Relaxed point defects in ZnGaAsS (R3m)

Each is one defect in a periodic cell, named by the atoms that it adds and removes. Nearby atoms may have rearranged, and its site needn't be the most stable one. Unless it was free, the lattice is the bulk crystal's, which may come from another functional.

One S vacancy (As12Ga12S11Zn12, charge +2), relaxed in r2SCAN:
47
Lattice="-7.8446 2.2645 -6.3862 -1.9611 -7.9259 -6.3862 -9.8057 1.1323 6.3862" pbc="T T T"
Ga -9.807 -3.361 -9.612
As -7.853 -4.53 -8.852
As -11.757 -4.534 -8.842
Zn -7.344 -4.235 -6.563
Zn -12.254 -4.249 -6.548
Zn -15.722 -4.539 -6.359
Zn -13.72 -1.126 -6.372
Zn -9.806 -1.101 -6.398
Zn -7.868 2.253 -6.339
S -13.768 -5.673 -5.561
S -5.84 -5.672 -5.583
S -15.687 -2.265 -5.612
S -11.766 -2.229 -5.567
S -7.831 -2.213 -5.586
S -9.814 1.131 -5.56
Ga -15.692 -2.267 -3.277
Ga -13.745 -5.631 -3.208
Ga -5.872 -5.627 -3.247
Ga -11.815 -2.265 -3.22
Ga -7.811 -2.271 -3.25
Ga -3.917 -2.262 -3.247
Ga -13.753 1.089 -3.225
Ga -9.838 1.114 -3.222
Ga -5.856 1.117 -3.223
Ga -9.804 -5.66 -2.774
As -7.845 0.009 -2.454
As -7.793 -6.831 -2.433
As -13.748 -3.386 -2.402
As -5.869 -3.386 -2.412
As -1.964 -3.381 -2.421
As -9.811 -3.335 -2.431
As -15.687 -0.025 -2.401
As -11.777 -0.006 -2.411
As -3.912 -0.011 -2.421
Zn -7.851 -0.553 -0.158
Zn -13.671 -3.388 0.026
Zn -9.828 -3.421 0.028
Zn -15.647 0.048 0.027
Zn -11.783 -0.009 0.002
Zn -3.898 -0.012 -0.012
S -11.76 -4.546 0.81
S -9.839 -1.16 0.826
S -13.723 -1.132 0.804
S -5.854 -1.148 0.815
S -15.702 2.28 0.813
Ga -9.784 -1.165 3.178
As -9.846 1.107 3.975

One S vacancy (As12Ga12S11Zn12, charge -2), loosely relaxed in r2SCAN:
47
Lattice="-7.8446 2.2645 -6.3862 -1.9611 -7.9259 -6.3862 -9.8057 1.1323 6.3862" pbc="T T T"
Ga -9.828 -3.432 -9.678
As -7.862 -4.517 -8.78
As -11.773 -4.493 -8.747
Zn -15.637 -4.551 -6.383
Zn -4.05 -4.554 -6.383
Zn -10.872 -4.271 -6.394
Zn -13.719 -1.136 -6.354
Zn -8.402 -4.333 -6.326
Zn -9.794 -1.029 -6.334
S -13.689 -5.666 -5.599
S -6.06 -5.605 -5.575
S -15.711 -2.271 -5.595
S -11.743 -2.163 -5.568
S -7.827 -2.092 -5.503
S -9.784 1.213 -5.53
Ga -9.8 -6.088 -4.012
Ga -13.722 -5.695 -3.279
Ga -5.928 -5.678 -3.219
Ga -15.694 -2.278 -3.229
Ga -11.69 -2.324 -3.216
Ga -3.944 -2.269 -3.208
Ga -13.674 1.106 -3.199
Ga -5.922 1.116 -3.161
Ga -7.911 -2.244 -3.13
Ga -9.776 1.152 -3.138
As -9.783 -3.7 -2.631
As -7.926 -6.786 -2.461
As -13.726 -3.415 -2.434
As -5.903 -3.396 -2.395
As -1.98 -3.43 -2.4
As -11.729 -0.051 -2.379
As -15.689 -0.003 -2.42
As -3.92 0.002 -2.391
As -7.857 0.03 -2.178
Zn -9.823 -3.488 -0.162
Zn -11.737 -6.779 -0.062
Zn -15.681 0.048 0.018
Zn -11.754 0.018 0.057
Zn -3.942 0.056 0.059
Zn -7.842 0.185 0.401
S -11.817 -4.526 0.747
S -9.844 -1.247 0.773
S -5.846 -1.171 0.836
S -13.748 -1.146 0.812
S -15.686 2.293 0.846
Ga -9.848 -1.168 3.135
As -9.753 1.128 3.871

One S vacancy (As12Ga12S11Zn12, charge -1, atomic moments summing to 0.5 μB), loosely relaxed in r2SCAN:
47
Lattice="-7.8446 2.2645 -6.3862 -1.9611 -7.9259 -6.3862 -9.8057 1.1323 6.3862" pbc="T T T"
Ga -9.826 -3.403 -9.651
As -7.887 -4.533 -8.753
As -11.74 -4.515 -8.72
Zn -15.671 -4.547 -6.396
Zn -4.019 -4.535 -6.38
Zn -13.722 -1.157 -6.351
Zn -5.888 -1.116 -6.367
Zn -10.983 -4.42 -6.318
Zn -8.182 -4.442 -6.28
Zn -9.807 -1.042 -6.339
S -13.69 -5.643 -5.633
S -6.028 -5.615 -5.552
S -15.717 -2.282 -5.573
S -11.725 -2.222 -5.57
S -9.774 1.214 -5.557
S -7.861 -2.166 -5.508
Ga -9.816 -5.868 -3.947
Ga -13.734 -5.678 -3.31
Ga -5.917 -5.683 -3.173
Ga -15.703 -2.28 -3.199
Ga -11.719 -2.295 -3.218
Ga -3.941 -2.26 -3.21
Ga -13.699 1.119 -3.208
Ga -5.913 1.114 -3.182
Ga -9.78 1.15 -3.175
Ga -7.896 -2.258 -3.134
As -9.8 -3.626 -2.577
As -7.948 -6.767 -2.491
As -13.73 -3.415 -2.428
As -5.893 -3.397 -2.388
As -1.976 -3.404 -2.4
As -15.698 -0.002 -2.417
As -11.742 -0.024 -2.397
As -3.915 0.011 -2.401
As -7.856 0.025 -2.24
Zn -11.723 -6.759 -0.083
Zn -9.818 -3.483 -0.106
Zn -11.766 0.036 0.04
Zn -3.939 0.044 0.044
Zn -7.849 0.1 0.29
S -11.808 -4.522 0.77
S -9.837 -1.208 0.773
S -5.858 -1.164 0.83
S -13.747 -1.137 0.813
S -15.702 2.276 0.829
Ga -9.84 -1.152 3.131
As -9.756 1.151 3.829

One S vacancy (As12Ga12S11Zn12, charge -3, atomic moments summing to 0.6 μB), loosely relaxed in r2SCAN:
47
Lattice="-7.8446 2.2645 -6.3862 -1.9611 -7.9259 -6.3862 -9.8057 1.1323 6.3862" pbc="T T T"
Ga -9.831 -3.423 -9.569
As -7.87 -4.536 -8.68
As -11.765 -4.52 -8.64
Zn -15.721 -4.497 -6.515
Zn -3.91 -4.558 -6.358
Zn -5.896 -1.094 -6.365
Zn -13.715 -1.144 -6.342
Zn -9.793 -1.098 -6.323
Zn -8.009 -4.57 -6.141
Zn -11.575 -4.515 -6.09
S -13.82 -5.646 -5.604
S -5.841 -5.665 -5.53
S -15.712 -2.274 -5.543
S -11.765 -2.175 -5.54
S -7.827 -2.192 -5.519
S -9.746 1.177 -5.54
Ga -9.899 -5.79 -4.792
Ga -13.699 -5.695 -3.248
Ga -15.698 -2.272 -3.165
Ga -11.66 -2.285 -3.167
Ga -3.94 -2.271 -3.191
Ga -5.922 1.132 -3.178
Ga -13.699 1.23 -3.19
Ga -5.929 -5.724 -3.137
Ga -7.924 -2.271 -3.118
Ga -9.77 1.153 -3.132
As -8.093 -6.622 -2.591
As -9.781 -3.694 -2.567
As -13.702 -3.401 -2.41
As -5.894 -3.407 -2.386
As -1.958 -3.394 -2.383
As -15.684 0.026 -2.418
As -11.763 0.01 -2.383
As -3.918 0.01 -2.393
As -7.837 -0.001 -2.248
Zn -11.733 -6.772 -0.157
Zn -9.806 -3.436 -0.126
Zn -11.748 0.013 0.045
Zn -3.894 0.009 0.054
Zn -7.773 0.082 0.304
S -11.756 -4.563 0.829
S -9.862 -1.239 0.794
S -5.794 -1.203 0.83
S -13.742 -1.135 0.823
S -15.706 2.298 0.827
Ga -9.83 -1.084 3.148
As -9.627 1.241 3.744

One As vacancy (As11Ga12S12Zn12, charge +3), loosely relaxed in r2SCAN:
47
Lattice="-7.8446 2.2645 -6.3862 -1.9611 -7.9259 -6.3862 -9.8057 1.1323 6.3862" pbc="T T T"
Ga -10.226 -3.165 -9.805
As -11.759 -4.604 -8.77
Zn -15.635 -4.547 -6.384
Zn -7.894 2.229 -6.384
Zn -11.75 -4.496 -6.331
Zn -9.849 -1.156 -6.348
Zn -7.823 -4.517 -5.757
S -13.703 -5.668 -5.612
S -9.795 -5.657 -5.583
S -5.856 -5.672 -5.571
S -15.71 -2.271 -5.607
S -11.785 -2.265 -5.585
S -7.849 -2.234 -5.575
S -9.838 1.119 -5.616
Ga -15.299 -2.042 -3.398
Ga -5.89 0.651 -3.419
Ga -13.703 -5.684 -3.305
Ga -9.859 1.101 -3.31
Ga -9.814 -5.66 -3.208
Ga -5.88 -5.678 -3.188
Ga -11.758 -2.262 -3.24
Ga -7.853 -2.253 -3.192
Ga -3.936 -2.269 -3.229
Ga -13.721 1.137 -3.239
As -7.857 -6.8 -2.413
As -13.715 -3.457 -2.402
As -9.815 -3.397 -2.413
As -5.883 -3.398 -2.424
As -1.925 -3.367 -2.398
As -15.738 0.041 -2.411
As -11.783 -0.011 -2.426
As -7.904 0.043 -2.389
As -3.879 0.019 -2.393
Zn -5.868 -3.384 -0.014
Zn -13.738 -3.338 0.014
Zn -9.8 -3.339 0.003
Zn -15.657 -0.037 0.005
Zn -11.754 0.006 -0.008
Zn -7.811 -0.001 0.046
Zn -3.97 -0.019 0.044
S -11.761 -4.542 0.763
S -13.712 -1.114 0.808
S -9.8 -1.106 0.776
S -5.897 -1.145 0.802
S -15.689 2.273 0.763
Ga -9.817 -1.092 3.081
As -9.809 1.135 3.968

One As vacancy (As11Ga12S12Zn12, charge -3), loosely relaxed in r2SCAN:
47
Lattice="-7.8446 2.2645 -6.3862 -1.9611 -7.9259 -6.3862 -9.8057 1.1323 6.3862" pbc="T T T"
Ga -7.585 -6.139 -9.082
Ga -9.108 -3.498 -9.079
As -11.55 -4.461 -8.813
Zn -8.076 -4.67 -6.89
Zn -15.744 -4.582 -6.43
Zn -11.799 -4.562 -6.399
Zn -9.777 -1.061 -6.372
Zn -19.511 -4.468 -6.328
S -15.74 -2.287 -5.717
S -13.748 -5.674 -5.566
S -5.898 -5.68 -5.61
S -11.801 -2.256 -5.606
S -7.874 -2.269 -5.609
S -9.868 -5.693 -5.539
S -9.767 1.16 -5.519
Ga -16.318 -2.625 -3.38
Ga -5.763 -5.719 -3.281
Ga -11.906 -2.281 -3.254
Ga -7.832 -2.127 -3.28
Ga -13.809 1.019 -3.257
Ga -13.717 -5.668 -3.163
Ga -9.741 -5.62 -3.201
Ga -3.94 -2.274 -3.247
Ga -9.74 1.174 -3.156
As -7.786 -6.879 -2.476
As -13.963 -3.355 -2.477
As -5.927 -3.423 -2.481
As -9.848 -3.298 -2.475
As -15.768 -0.223 -2.474
As -1.985 -3.386 -2.406
As -11.766 -0.001 -2.419
As -3.924 -0.023 -2.408
As -7.682 0.158 -2.421
Zn -5.916 -3.423 -0.051
Zn -13.705 -3.467 -0.032
Zn -9.889 -3.415 -0.042
Zn -11.791 -0.016 0.027
Zn -7.884 -0.006 -0.006
Zn -3.85 -0.006 0.011
Zn -15.749 0.064 -0.026
S -11.758 -4.505 0.831
S -5.892 -1.176 0.777
S -13.755 -1.143 0.78
S -9.825 -1.138 0.823
S -15.66 2.27 0.829
Ga -9.805 -1.12 3.226
As -9.753 1.162 4.002

One As vacancy (As11Ga12S12Zn12, charge +1), relaxed in r2SCAN:
47
Lattice="-7.8446 2.2645 -6.3862 -1.9611 -7.9259 -6.3862 -9.8057 1.1323 6.3862" pbc="T T T"
Ga -9.255 -3.437 -9.654
As -11.45 -4.522 -8.835
Zn -15.631 -4.489 -6.392
Zn -11.731 -4.504 -6.411
Zn -9.86 -1.13 -6.399
Zn -7.799 -4.539 -5.783
S -9.773 -5.663 -5.564
S -5.838 -5.696 -5.572
S -13.689 -5.625 -5.595
S -11.821 -2.253 -5.61
S -15.784 -2.248 -5.611
S -7.855 -2.249 -5.591
S -9.806 1.132 -5.602
Ga -5.856 0.662 -3.398
Ga -16.268 -2.277 -3.271
Ga -11.965 -2.235 -3.268
Ga -9.837 1.173 -3.27
Ga -5.691 -5.711 -3.181
Ga -13.697 -5.559 -3.241
Ga -9.74 -5.632 -3.169
Ga -7.892 -2.265 -3.208
Ga -3.909 -2.35 -3.246
Ga -13.767 1.096 -3.248
As -9.926 -3.333 -2.474
As -7.758 -6.828 -2.43
As -5.915 -3.42 -2.427
As -1.927 -3.439 -2.426
As -14.045 -3.304 -2.45
As -15.762 -0.016 -2.441
As -11.786 0.024 -2.414
As -7.892 0.033 -2.388
As -3.832 -0.047 -2.42
Zn -9.831 -3.345 -0.065
Zn -11.79 -6.73 0.01
Zn -13.712 -3.361 -0.031
Zn -5.947 -3.417 0.004
Zn -15.661 -0.022 -0.034
Zn -11.744 0.035 0.024
Zn -3.947 -0.04 0.015
Zn -7.832 -0.012 0.062
S -11.737 -4.493 0.777
S -5.895 -1.154 0.789
S -13.717 -1.113 0.796
S -9.808 -1.097 0.816
S -15.68 2.288 0.774
Ga -9.843 -1.046 3.186
As -9.788 1.206 3.977

One As vacancy (As11Ga12S12Zn12, charge -1), relaxed in r2SCAN:
47
Lattice="-7.8446 2.2645 -6.3862 -1.9611 -7.9259 -6.3862 -9.8057 1.1323 6.3862" pbc="T T T"
Ga -7.536 -6.402 -9.618
Ga -9.317 -3.321 -9.615
As -11.495 -4.47 -8.832
Zn -15.703 -4.571 -6.439
Zn -19.568 -4.496 -6.377
Zn -11.775 -4.507 -6.413
Zn -13.837 -1.201 -6.357
Zn -9.875 -1.089 -6.409
Zn -7.821 -4.51 -5.77
S -13.706 -5.654 -5.581
S -9.789 -5.651 -5.564
S -5.868 -5.696 -5.587
S -15.843 -2.353 -5.597
S -11.825 -2.256 -5.591
S -7.871 -2.225 -5.589
S -9.788 1.148 -5.554
Ga -16.537 -2.75 -3.275
Ga -5.74 -5.729 -3.192
Ga -13.687 -5.639 -3.183
Ga -9.712 -5.606 -3.162
Ga -11.941 -2.272 -3.229
Ga -3.967 -2.29 -3.232
Ga -7.836 -2.103 -3.193
Ga -13.819 0.986 -3.236
Ga -9.745 1.167 -3.196
As -7.774 -6.901 -2.472
As -14.023 -3.338 -2.498
As -9.864 -3.281 -2.467
As -15.782 -0.284 -2.496
As -5.949 -3.432 -2.419
As -1.978 -3.336 -2.439
As -11.755 0.007 -2.412
As -3.883 -0.042 -2.44
As -7.655 0.208 -2.449
Zn -13.712 -3.374 -0.092
Zn -15.658 0.01 -0.091
Zn -9.848 -3.385 -0.046
Zn -3.92 -0.074 -0.025
Zn -11.752 0.007 0.033
Zn -7.819 -0.019 -0.031
S -11.781 -4.499 0.764
S -5.899 -1.194 0.789
S -13.734 -1.137 0.795
S -9.782 -1.109 0.804
S -15.676 2.244 0.761
Ga -9.762 -1.107 3.203
As -9.731 1.176 3.971

One As vacancy (As11Ga12S12Zn12, charge +2, atomic moments summing to 0.5 μB), relaxed in r2SCAN:
47
Lattice="-7.8446 2.2645 -6.3862 -1.9611 -7.9259 -6.3862 -9.8057 1.1323 6.3862" pbc="T T T"
Ga -10.053 -3.211 -9.767
As -11.712 -4.588 -8.777
Zn -15.639 -4.516 -6.403
Zn -13.746 -1.139 -6.377
Zn -9.84 -1.149 -6.354
Zn -11.755 -4.51 -6.335
Zn -7.815 -4.508 -5.821
S -13.707 -5.655 -5.591
S -9.782 -5.652 -5.581
S -5.853 -5.668 -5.58
S -15.715 -2.277 -5.611
S -11.789 -2.262 -5.597
S -7.835 -2.228 -5.578
S -9.819 1.127 -5.612
Ga -5.85 0.829 -3.379
Ga -13.683 -5.647 -3.257
Ga -15.801 -2.328 -3.272
Ga -11.826 -2.254 -3.255
Ga -13.753 1.082 -3.253
Ga -9.849 1.11 -3.295
Ga -5.848 -5.684 -3.201
Ga -9.772 -5.639 -3.192
Ga -3.943 -2.278 -3.25
Ga -7.842 -2.228 -3.198
As -7.826 -6.838 -2.435
As -13.799 -3.402 -2.426
As -9.838 -3.353 -2.437
As -5.89 -3.405 -2.419
As -1.926 -3.342 -2.397
As -15.731 -0.057 -2.425
As -11.782 -0.005 -2.417
As -3.86 0.004 -2.4
As -7.871 0.074 -2.397
Zn -13.724 -3.35 -0.014
Zn -9.767 -3.353 -0.019
Zn -15.647 -0.014 -0.012
Zn -11.735 0.019 0.014
Zn -7.814 -0.003 0.043
Zn -3.953 -0.02 0.03
Zn -0.026 -0.005 -0.01
S -11.743 -4.522 0.756
S -5.888 -1.152 0.792
S -13.704 -1.118 0.801
S -9.787 -1.111 0.792
S -15.68 2.286 0.758
Ga -9.773 -1.1 3.125
As -9.78 1.146 3.96

One As vacancy (As11Ga12S12Zn12, charge -2, atomic moments summing to 0.6 μB), relaxed in r2SCAN:
47
Lattice="-7.8446 2.2645 -6.3862 -1.9611 -7.9259 -6.3862 -9.8057 1.1323 6.3862" pbc="T T T"
Ga -9.436 -3.331 -9.58
Ga -7.065 -4.079 -9.066
As -11.568 -4.475 -8.824
Zn -15.681 -4.483 -6.41
Zn -11.73 -4.519 -6.39
Zn -7.719 -4.443 -6.438
Zn -13.86 -1.214 -6.372
Zn -9.829 -1.095 -6.39
S -5.844 -5.69 -5.587
S -13.689 -5.641 -5.579
S -9.709 -5.609 -5.627
S -15.771 -2.316 -5.562
S -11.809 -2.25 -5.594
S -7.855 -2.203 -5.581
S -9.765 1.162 -5.569
Ga -3.956 -2.286 -3.251
Ga -5.79 -5.715 -3.232
Ga -13.688 -5.609 -3.175
Ga -9.691 -5.594 -3.237
Ga -11.953 -2.278 -3.225
Ga -7.847 -2.156 -3.226
Ga -13.838 0.983 -3.228
Ga -9.75 1.166 -3.211
Ga -5.64 1.421 -3.198
As -7.793 -6.897 -2.459
As -14.066 -3.315 -2.481
As -9.873 -3.3 -2.458
As -15.791 -0.331 -2.482
As -5.934 -3.426 -2.436
As -1.976 -3.327 -2.429
As -11.761 0.009 -2.414
As -3.873 -0.049 -2.429
As -7.697 0.147 -2.442
Zn -13.682 -3.407 -0.088
Zn -15.675 0.042 -0.087
Zn -11.686 -6.741 -0.007
Zn -9.752 -3.414 -0.023
Zn -11.739 0.017 0.037
Zn -7.814 0.025 -0.009
Zn -3.908 -0.032 -0.003
S -11.738 -4.492 0.782
S -5.89 -1.182 0.789
S -13.72 -1.129 0.788
S -9.77 -1.104 0.807
S -15.65 2.268 0.781
Ga -9.741 -1.116 3.21
As -9.717 1.188 3.942

One As vacancy (As11Ga12S12Zn12, charge -4, atomic moments summing to 0.6 μB), relaxed in r2SCAN:
47
Lattice="-7.8446 2.2645 -6.3862 -1.9611 -7.9259 -6.3862 -9.8057 1.1323 6.3862" pbc="T T T"
Ga -7.749 -5.998 -9.147
Ga -9.069 -3.706 -9.149
As -11.607 -4.478 -8.808
Zn -7.952 -4.594 -6.887
Zn -15.755 -4.553 -6.42
Zn -11.807 -4.57 -6.401
Zn -19.537 -4.488 -6.351
Zn -9.756 -1.089 -6.419
S -15.72 -2.277 -5.673
S -13.765 -5.672 -5.565
S -9.867 -5.697 -5.558
S -5.87 -5.663 -5.584
S -11.785 -2.261 -5.597
S -7.844 -2.249 -5.589
S -9.794 1.142 -5.541
Ga -5.786 -5.7 -3.252
Ga -7.83 -2.163 -3.257
Ga -13.771 -5.659 -3.154
Ga -9.808 -5.661 -3.235
Ga -16.228 -2.573 -3.238
Ga -11.859 -2.289 -3.24
Ga -3.872 -2.232 -3.189
Ga -13.795 1.07 -3.247
Ga -9.76 1.158 -3.154
As -7.818 -6.828 -2.472
As -9.824 -3.354 -2.474
As -5.889 -3.4 -2.46
As -13.888 -3.347 -2.458
As -15.724 -0.159 -2.46
As -4.037 0.066 -2.451
As -1.965 -3.524 -2.448
As -11.775 -0.002 -2.428
As -7.721 0.11 -2.421
Zn -13.682 -3.452 -0.02
Zn -9.866 -3.441 -0.037
Zn -5.916 -3.418 -0.03
Zn -11.793 -0.016 0.021
Zn -7.902 -0.017 -0.013
Zn -3.854 0.029 -0.038
Zn -15.718 0.074 -0.022
S -11.754 -4.526 0.791
S -9.837 -1.158 0.823
S -5.885 -1.151 0.783
S -13.74 -1.137 0.799
S -15.676 2.277 0.792
Ga -9.827 -1.169 3.234
As -9.815 1.129 3.981

One Zn vacancy (As12Ga12S12Zn11, charge -2), loosely relaxed in r2SCAN:
47
Lattice="-7.8446 2.2645 -6.3862 -1.9611 -7.9259 -6.3862 -9.8057 1.1323 6.3862" pbc="T T T"
Ga -9.795 -3.368 -9.699
As -11.743 -4.533 -8.834
As -7.855 -4.538 -8.828
Zn -15.704 -4.589 -6.352
Zn -11.75 -4.54 -6.403
Zn -7.821 -4.517 -6.397
Zn -13.743 -1.139 -6.37
Zn -9.834 -1.077 -6.356
S -13.695 -5.668 -5.579
S -9.788 -5.656 -5.595
S -5.879 -5.665 -5.589
S -15.694 -2.274 -5.587
S -11.782 -2.286 -5.588
S -7.848 -2.26 -5.588
S -9.851 1.104 -5.576
Ga -9.822 1.12 -3.297
Ga -5.847 1.122 -3.312
Ga -13.648 -5.723 -3.202
Ga -9.875 -5.699 -3.216
Ga -5.881 -5.679 -3.24
Ga -15.689 -2.272 -3.232
Ga -11.777 -2.277 -3.223
Ga -7.85 -2.261 -3.238
Ga -3.914 -2.262 -3.224
Ga -13.742 1.128 -3.222
As -7.833 0.016 -2.45
As -7.849 -6.788 -2.42
As -13.732 -3.417 -2.414
As -9.8 -3.402 -2.419
As -5.883 -3.404 -2.422
As -1.952 -3.396 -2.41
As -15.702 -0.004 -2.415
As -11.77 -0.004 -2.407
As -3.913 0.002 -2.404
Zn -13.652 -3.407 0.033
Zn -9.858 -3.393 0.036
Zn -11.765 -0.005 0.025
Zn -7.851 0.014 -0.019
Zn -3.884 -0.048 0.037
Zn -15.665 0.065 0.031
S -11.751 -4.497 0.792
S -13.727 -1.134 0.806
S -9.795 -1.111 0.809
S -5.911 -1.134 0.799
S -15.649 2.256 0.792
Ga -9.812 -1.042 3.187
As -9.788 1.137 4.169

One Ga vacancy (As12Ga11S12Zn12, charge -3), loosely relaxed in r2SCAN:
47
Lattice="-7.8446 2.2645 -6.3862 -1.9611 -7.9259 -6.3862 -9.8057 1.1323 6.3862" pbc="T T T"
Ga -9.823 -3.41 -9.644
As -11.796 -4.522 -8.812
As -7.84 -4.532 -8.827
Zn -15.628 -4.519 -6.513
Zn -11.678 -4.589 -6.369
Zn -7.932 -4.588 -6.378
Zn -3.933 -4.541 -6.371
Zn -9.804 -1.156 -6.363
Zn -5.903 -1.132 -6.374
Zn -13.693 -1.122 -6.341
S -13.723 -5.657 -5.566
S -9.802 -5.666 -5.572
S -5.9 -5.657 -5.561
S -15.662 -2.252 -5.563
S -11.743 -2.288 -5.561
S -7.847 -2.29 -5.564
S -9.819 1.121 -5.571
Ga -5.899 1.115 -3.258
Ga -13.639 -5.728 -3.165
Ga -6.002 -5.715 -3.153
Ga -7.946 -2.347 -3.153
Ga -3.926 -2.268 -3.207
Ga -15.656 -2.25 -3.225
Ga -9.817 1.119 -3.199
Ga -11.618 -2.351 -3.141
Ga -13.727 1.298 -3.141
As -8.144 -6.569 -2.509
As -9.759 -3.775 -2.509
As -13.702 -3.408 -2.413
As -5.878 -3.398 -2.399
As -1.948 -3.407 -2.418
As -15.685 0.022 -2.417
As -11.791 -0.017 -2.426
As -7.847 -0.037 -2.423
As -3.922 0.011 -2.413
Zn -9.785 -3.369 -0.122
Zn -11.721 0.024 0.004
Zn -3.941 0.004 0.028
Zn -7.845 0.095 0.021
S -11.769 -4.539 0.79
S -13.721 -1.127 0.812
S -9.799 -1.135 0.818
S -5.887 -1.117 0.827
S -15.689 2.261 0.793
Ga -9.818 -1.023 3.218
As -9.576 1.263 3.867
Zn -9.834 1.102 6.251

One Ga vacancy (As12Ga11S12Zn12, charge -2, atomic moments summing to 0.6 μB), relaxed in r2SCAN:
47
Lattice="-7.8446 2.2645 -6.3862 -1.9611 -7.9259 -6.3862 -9.8057 1.1323 6.3862" pbc="T T T"
Ga -9.824 -3.386 -9.618
As -11.833 -4.488 -8.818
As -7.847 -4.536 -8.82
Zn -15.642 -4.531 -6.509
Zn -11.67 -4.563 -6.381
Zn -7.953 -4.6 -6.376
Zn -3.935 -4.55 -6.37
Zn -19.592 -4.523 -6.386
Zn -5.903 -1.143 -6.372
Zn -13.696 -1.121 -6.35
Zn -9.808 -1.149 -6.347
S -9.828 -5.683 -5.584
S -5.912 -5.657 -5.582
S -13.709 -5.648 -5.582
S -15.672 -2.257 -5.594
S -7.852 -2.302 -5.584
S -9.792 1.137 -5.572
S -11.752 -2.27 -5.548
Ga -15.683 -2.267 -3.259
Ga -6.047 -5.717 -3.195
Ga -13.637 -5.646 -3.225
Ga -7.969 -2.389 -3.198
Ga -3.925 -2.269 -3.219
Ga -9.782 1.144 -3.193
Ga -5.885 1.105 -3.236
Ga -11.623 -2.309 -3.141
Ga -13.693 1.275 -3.144
As -8.18 -6.626 -2.497
As -9.827 -3.778 -2.496
As -13.706 -3.369 -2.419
As -5.905 -3.415 -2.414
As -1.928 -3.364 -2.407
As -7.843 -0.087 -2.434
As -15.65 -0.002 -2.421
As -11.763 0.001 -2.423
As -3.879 0.007 -2.407
Zn -9.784 -3.363 -0.118
Zn -11.725 0.024 0.007
Zn -3.934 -0.003 0.041
Zn -7.822 0.087 0.004
S -11.764 -4.515 0.812
S -13.723 -1.135 0.814
S -9.785 -1.126 0.806
S -5.877 -1.129 0.836
S -15.672 2.25 0.81
Ga -9.74 -1.062 3.162
As -9.652 1.222 3.963

One interstitial S atom (As12Ga12S13Zn12, charge -2), loosely relaxed in r2SCAN:
49
Lattice="-7.8446 2.2645 -6.3862 -1.9611 -7.9259 -6.3862 -9.8057 1.1323 6.3862" pbc="T T T"
Ga -9.821 -3.388 -9.598
As -7.882 -4.554 -8.771
As -11.782 -4.509 -8.79
Zn -19.579 -4.519 -6.375
Zn -11.675 -4.425 -6.357
Zn -10.09 -1.033 -6.406
Zn -15.717 -4.583 -6.344
Zn -7.728 -4.462 -6.327
S -5.788 -3.314 -5.716
S -9.815 -5.67 -5.566
S -13.635 -5.494 -5.557
S -11.961 -2.201 -5.593
S -9.755 1.161 -5.605
S -6.132 -6.174 -5.531
S -15.805 -2.33 -5.546
S -8.463 -2.254 -5.514
Ga -3.954 -2.279 -3.454
Ga -5.944 -5.749 -3.314
Ga -7.959 -2.278 -3.312
Ga -13.724 1.104 -3.261
Ga -9.749 1.167 -3.277
Ga -13.732 -5.663 -3.205
Ga -9.81 -5.663 -3.231
Ga -15.723 -2.286 -3.173
Ga -11.793 -2.254 -3.248
Ga -5.879 1.111 -3.217
As -5.946 -3.432 -2.526
As -11.696 0.039 -2.457
As -7.88 -6.838 -2.376
As -13.728 -3.393 -2.404
As -9.865 -3.409 -2.361
As -2.027 -3.369 -2.445
As -3.926 -0.066 -2.448
As -15.675 -0.001 -2.413
As -7.836 -0.025 -2.414
Zn -6.088 -3.508 -0.098
Zn -13.649 -3.1 0.005
Zn -3.976 -0.285 -0.024
Zn -15.308 -0.06 -0.018
Zn -7.719 0.031 0.018
Zn -11.282 0.277 -0.048
Zn -9.875 -3.401 0.055
S -13.089 -0.773 0.73
S -11.831 -4.503 0.82
S -5.923 -1.315 0.783
S -9.612 -1.14 0.834
S -15.682 2.196 0.815
Ga -9.81 -1.141 3.187
As -9.801 1.132 3.978

One interstitial S atom (As12Ga12S13Zn12, charge -1, atomic moments summing to 0.7 μB), loosely relaxed in r2SCAN:
49
Lattice="-7.8446 2.2645 -6.3862 -1.9611 -7.9259 -6.3862 -9.8057 1.1323 6.3862" pbc="T T T"
Ga -9.819 -3.407 -9.616
As -7.862 -4.551 -8.811
As -11.753 -4.54 -8.774
Zn -7.819 -4.647 -6.387
Zn -15.646 -4.501 -6.374
Zn -4.214 -4.35 -6.358
Zn -9.983 -1.073 -6.411
Zn -11.693 -4.492 -6.345
S -6.173 -2.923 -5.822
S -5.916 -5.952 -5.56
S -9.829 -5.784 -5.575
S -13.66 -5.578 -5.568
S -15.756 -2.27 -5.572
S -11.912 -2.253 -5.564
S -9.736 1.119 -5.599
S -8.664 -2.58 -5.336
Ga -5.877 -5.708 -3.254
Ga -3.879 -2.254 -3.33
Ga -13.666 1.142 -3.326
Ga -9.744 1.134 -3.257
Ga -5.851 1.118 -3.255
Ga -9.801 -5.67 -3.234
Ga -13.712 -5.637 -3.217
Ga -15.704 -2.257 -3.21
Ga -11.78 -2.266 -3.206
Ga -7.936 -2.332 -3.18
As -5.876 -3.412 -2.495
As -15.612 0.049 -2.505
As -7.803 -0.036 -2.45
As -7.836 -6.808 -2.418
As -13.752 -3.379 -2.388
As -1.947 -3.397 -2.427
As -11.703 0.026 -2.45
As -3.893 -0.019 -2.448
As -9.878 -3.444 -2.292
Zn -5.977 -3.467 -0.061
Zn -15.217 0.184 -0.133
Zn -11.739 -6.744 0.008
Zn -7.76 -0.061 -0.014
Zn -3.871 -0.149 -0.032
Zn -11.425 0.15 -0.028
Zn -9.931 -3.45 0.105
S -5.828 -1.215 0.73
S -11.894 -4.517 0.833
S -9.673 -1.173 0.815
S -13.255 -0.964 0.776
S -15.633 2.302 0.781
Ga -9.779 -1.119 3.165
As -9.797 1.138 3.973
